Relaxed structures: Er on InGaP2(001)

The contact is strained to fit the semiconductor's face, in one or more orientations, and the learned potential PET-MAD chose the terminations. DFT then relaxed each cell, with the semiconductor's middle held.

A periodic cell with two interfaces (Er46Ga24In23P57), relaxed in r2SCAN:
150
Lattice="4.002 8.0041 0 -8.0041 8.0041 0 1.375 5.2123 38.0635" pbc="T T T"
P -2.001 4.002 0
P 2.001 4.002 0
P -6.003 8.004 0
P -2.001 8.004 0
P 2.001 8.004 0
P -2.001 12.006 0
In -2.001 6.003 1.549
In 2.001 6.003 1.549
In -6.003 10.005 1.549
In -2.001 10.005 1.549
In 2.001 10.005 1.549
In -2.001 14.007 1.549
P 0 2.001 3.098
P -4.002 6.003 3.098
P 0 6.003 3.098
P -4.002 10.005 3.098
P 0 10.005 3.098
P -4.002 14.007 3.098
Ga 0 4.002 4.406
Ga -4.002 8.004 4.406
Ga 0 8.004 4.406
Ga -4.002 12.006 4.406
Ga 0 12.006 4.406
Ga -4.002 16.008 4.406
P -1.978 12.091 5.618
P -2.003 3.878 5.691
P -6.002 7.978 5.747
P 1.991 8.063 5.739
P -2.021 8.071 5.777
P -6.005 11.943 5.775
In -1.938 5.883 7.126
In 1.926 6.05 7.23
In -2.061 10.256 7.273
In -2.044 13.973 7.321
In -6.188 9.882 7.388
In 1.952 9.99 7.459
P -3.909 5.801 8.802
P -0.098 6.077 8.948
P -4.106 13.828 8.909
P -0.13 1.972 9.095
P -0.072 9.866 9.064
Er -2.281 8.095 9.383
Ga -3.165 11.587 9.373
P -4.788 9.673 9.682
Er 1.57 4.077 9.87
Ga 0.819 7.937 10.307
Ga 3.576 7.909 10.4
Ga 0.385 11.914 10.365
Er -1.257 14.958 10.901
P -1.976 12.227 11.366
P -2.733 7.74 11.927
Ga 2.199 10.567 11.87
Er -3.943 10.418 12.158
Er -0.706 9.747 12.262
P -5.97 12.454 12.47
Er -1.107 5.36 12.649
Er 1.893 7.352 12.829
Er -7.128 9.612 12.755
Er -3.162 13.594 13.884
P 0.857 12.672 14.348
Er -3.764 7.316 14.383
Ga -2.555 10.594 14.574
P -4.325 16.081 14.627
P -4.969 9.718 14.678
P 0.252 6.398 14.756
Er 2.046 10.311 14.863
Er -6.308 12.03 15.173
Er -0.889 8.628 15.77
Er -0.905 12.331 16.386
Er -2.337 16.106 16.451
Er -1.376 5.275 16.626
P -3.983 13.121 16.582
Er 2.102 7.14 16.688
Er -3.633 10.403 17.235
Er 3.381 10.328 18.034
Er -3.27 7.412 18.448
Er -0.001 9.502 18.676
Er -5.975 12.431 18.665
Er -2.762 13.776 18.978
Er -5.638 9.271 19.883
Er -0.437 6.273 19.968
Er 0.524 12.508 19.969
Er 2.613 7.585 20.251
Er -2.537 10.76 20.636
Er 3.518 10.938 21.32
P -3.314 16.439 21.768
Er -5.321 12.41 21.944
Er -3.036 7.572 22.004
Er 0.377 9.463 21.984
Er -2.268 13.975 22.291
Er -0.172 6.2 23.56
Er 3.025 7.811 23.724
Er 0.734 12.501 23.717
Er -1.692 17.291 23.794
P -1.374 8.678 23.851
P -0.617 14.85 24.155
P -4.126 13.283 24.293
Er -2.545 11.04 24.414
In 3.455 11.085 24.351
Er 0.531 9.319 25.646
Er -2.791 7.662 25.889
Er -5.99 12.147 26.085
P -4.306 9.945 26.167
P -0.385 12.033 26.189
Er -2.368 14.225 26.199
P -0.332 6.33 26.29
In -3.719 17.27 26.339
In 2.46 7.056 26.774
Er 2.589 12.082 27.275
In -0.779 10.709 28.309
In -0.573 7.854 28.395
Er -1.014 17.35 28.657
P -2.929 19.659 28.84
P -2.574 14.922 29.06
Er -4.655 13.254 29.182
Er 3.609 9.189 29.277
P 1.141 15.32 29.462
P -2.87 11.116 29.694
P 1.395 11.208 29.672
P 1.481 7.355 29.789
Ga 1.319 13.303 30.843
Ga 1.107 5.211 30.906
Ga -2.603 9.151 30.987
Ga -2.443 13.219 30.95
Ga 1.306 9.303 31.161
Ga -2.427 17.241 31.176
P -4.653 13.216 32.229
P -0.571 13.226 32.322
P 3.251 13.231 32.306
P -0.671 9.218 32.375
P 3.424 9.226 32.36
P -0.49 17.201 32.441
In -0.626 7.213 33.899
In -4.628 11.215 33.899
In -0.626 11.215 33.899
In 3.376 11.215 33.899
In -4.628 15.217 33.899
In -0.626 15.217 33.899
P 1.375 7.213 35.448
P -2.627 11.215 35.448
P 1.375 11.215 35.448
P -2.627 15.217 35.448
P 1.375 15.217 35.448
P -2.627 19.219 35.448
Ga 1.375 5.212 36.756
Ga -2.627 9.214 36.756
Ga 1.375 9.214 36.756
Ga -2.627 13.216 36.756
Ga 1.375 13.216 36.756
Ga -2.627 17.218 36.756

A periodic cell with two interfaces (Er48Ga24In24P56), relaxed in r2SCAN:
152
Lattice="4.002 4.002 0 -12.0061 12.0061 0 -4.8646 2.6635 39.0221" pbc="T T T"
P -2.001 4.002 0
P 2.001 4.002 0
P -6.003 8.004 0
P -2.001 8.004 0
P -10.005 12.006 0
P -6.003 12.006 0
In -2.001 2.001 1.549
In -6.003 6.003 1.549
In -2.001 6.003 1.549
In -10.005 10.005 1.549
In -6.003 10.005 1.549
In -10.005 14.007 1.549
P 0 2.001 3.098
P -4.002 6.003 3.098
P 0 6.003 3.098
P -8.004 10.005 3.098
P -4.002 10.005 3.098
P -8.004 14.007 3.098
Ga -4.002 4.002 4.406
Ga 0 4.002 4.406
Ga -8.004 8.004 4.406
Ga -4.002 8.004 4.406
Ga -12.006 12.006 4.406
Ga -8.004 12.006 4.406
P -9.986 11.99 5.618
P 1.992 4.087 5.697
P -2.029 7.951 5.743
P -6.007 11.934 5.728
P -1.975 4.052 5.751
P -5.976 7.949 5.792
In -9.88 14.031 7.142
In -9.939 9.988 7.166
In -2.359 2.136 7.397
In -5.924 5.899 7.385
In -5.875 9.961 7.362
In -1.795 5.998 7.472
P -7.988 10.063 8.74
P -7.83 14.929 8.678
P -3.922 5.317 8.995
P -3.966 9.884 9.128
Ga -10.319 12.693 9.369
P 0.084 2.503 9.807
Ga -1.211 7.426 9.771
Er 2.118 4.452 9.888
Ga -7.861 8.106 9.973
Ga -8.2 13.686 10.588
Er -4.186 7.406 10.691
Er -1.766 4.19 11.077
P 0.348 6.12 11.209
Er -8.406 10.722 11.394
P -6.299 12.641 11.437
Ga -6.593 8.597 12.289
Er -10.925 13.456 12.266
P -8.846 15.389 12.256
Er -4.671 10.677 12.384
P -3.37 5.668 12.783
Er -1.31 7.586 12.85
P -0.6 3.147 13.388
Er 1.436 5.035 13.522
P -9.352 11.734 13.811
Er -7.298 13.688 13.836
P -3.101 9.163 14.039
Er -5.095 7.163 14.332
Er -7.671 9.866 14.964
Er -2.362 4.309 15.058
Ga -11.591 15.029 15.641
Er -4.459 10.66 15.836
P -1.677 1.607 15.97
Er -10.093 12.203 16.48
Er -2.396 8.435 16.62
Er -6.475 12.693 17.325
Er -0.064 5.953 17.394
Er -9.274 15.306 17.386
Er -6.079 8.194 17.627
Er -3.696 5.707 17.761
Er -12.687 14.633 18.232
Er -8.173 10.305 19.546
Er -4.424 10.482 19.742
Er -1.808 7.737 19.903
Er -10.835 12.791 20.077
Er -7.785 13.782 20.077
Er -2.407 4.375 20.306
Er -10.573 16.513 20.342
Er -5.006 6.926 20.663
Er -9.854 8.599 22.461
Er -6.443 9.303 22.604
Er -8.948 11.614 22.729
Er -12.668 14.766 22.738
Er -0.237 6.32 22.765
Er -2.885 8.852 22.895
Er -8.776 15.163 22.956
Er -3.189 5.332 23.188
P -8.77 13.245 24.937
P -0.897 4.859 24.983
P -8.714 9.309 25.024
P -12.846 13.081 24.952
P -4.697 9.181 25.1
P -4.76 4.988 25.349
Er -6.658 7.191 25.336
Er -6.729 11.281 25.552
Er -2.693 7.098 25.856
Er -10.823 11.151 25.879
Er -10.871 15.147 25.938
Er -2.77 2.946 26.043
In -12.718 13.064 27.72
In -9.043 13.091 27.666
In -1.263 5.169 27.916
Er -8.382 9.103 27.89
Er -4.854 9.264 27.919
P -6.718 7.086 27.973
Er -4.715 5.301 28.067
In -6.891 11.676 29.002
In -10.88 15.267 29.199
In -2.874 7.56 29.394
Er -10.862 10.993 29.624
Er -14.793 14.657 29.725
P -8.905 8.844 30.544
P -4.962 8.71 30.596
P -12.823 12.709 30.611
P -8.858 12.689 30.608
P -12.842 16.628 30.632
P -4.772 4.505 30.66
Ga -4.946 6.702 31.899
Ga -4.815 10.727 31.87
Ga -8.787 10.715 32.045
Ga -12.739 14.652 32.05
Ga -8.89 14.692 32.016
Ga -0.959 6.589 32.076
P -2.955 6.648 33.301
P -6.882 6.675 33.284
P -10.857 10.688 33.29
P -6.792 10.675 33.293
P -14.85 14.651 33.272
P -10.816 14.669 33.348
In -2.864 4.665 34.858
In -6.866 8.667 34.858
In -2.864 8.667 34.858
In -10.868 12.669 34.858
In -6.866 12.669 34.858
In -10.868 16.671 34.858
P -4.865 4.665 36.407
P -8.867 8.667 36.407
P -4.865 8.667 36.407
P -12.869 12.669 36.407
P -8.867 12.669 36.407
P -12.869 16.671 36.407
Ga -4.865 6.666 37.714
Ga -0.863 6.666 37.714
Ga -8.867 10.668 37.714
Ga -4.865 10.668 37.714
Ga -12.869 14.67 37.714
Ga -8.867 14.67 37.714
